Crystal record: Pd4Ge4Se3S (P1)

Pd4Ge4Se3S was derived from PdGeS (Pca21; itself a constructed crystal) by replacing 75% of the S by Se in an ordered pattern.

r2SCAN: meta-GGA DFT (VASP), gave the structure
PBEsol: plane-wave DFT (VASP), relaxed for itself
PET-OMat-S: machine-learned potential, relaxed for itself

Computing times, on virtual CPUs of a shared Intel Xeon server
Method | k-points | One run
r2SCAN (VASP) | 4×4×4 | not given
PBEsol (VASP) | 4×4×4 | not given
mBJ (VASP) | 4×4×4 | not given
TASK (GPAW) | 4×4×4 | 9.5 min on 8 CPUs
SCAN0 (VASP) | 2×2×2 | not given
HSE06 (VASP) | 2×2×2 | not given
PET-OMat-S | n/a | under 1 s on 1 CPU
One run is the wall time to compute the 12-atom cell from scratch, at fixed geometry with those k-points, plus any analysis of its bands, orbitals and charges, which differs between methods.

The formation energy's elemental references include the S8 molecule.

data_Pd4Ge4Se3S
_symmetry_space_group_name_H-M 'P1'
_symmetry_Int_Tables_number 1
_cell_length_a 5.997
_cell_length_b 6.028
_cell_length_c 6.103
_cell_angle_alpha 89.69
_cell_angle_beta 89.72
_cell_angle_gamma 89.66
loop_
_atom_site_label
_atom_site_fract_x
_atom_site_fract_y
_atom_site_fract_z
Se1 0.8858 0.1198 0.1365
Se2 0.3842 0.8831 0.8645
S1 0.3876 0.3856 0.1432
Se3 0.8844 0.6184 0.8622
Ge1 0.6152 0.1146 0.6258
Ge2 0.1152 0.8844 0.3735
Ge3 0.117 0.3848 0.6264
Ge4 0.6082 0.6077 0.3669
Pd1 0.9974 0.0096 0.7413
Pd2 0.4955 0.9951 0.2576
Pd3 0.4963 0.4889 0.7453
Pd4 0.0027 0.508 0.2568

At 0 K, PET-OMat-S finds no imaginary vibration at the zone centre. Its r2SCAN energy of mixing from PdGeS and PdGeSe in the Pca21 structure is +7 meV/atom.

Formation energy (eV/atom): r2SCAN gives −0.453, PBEsol gives −0.473, PET-OMat-S gives −0.411
Volume per atom (Å³): r2SCAN gives 18.38, PBEsol gives 17.88, PET-OMat-S gives 18.80
Bulk modulus (GPa): PET-OMat-S gives 97

It has no band gap in r2SCAN.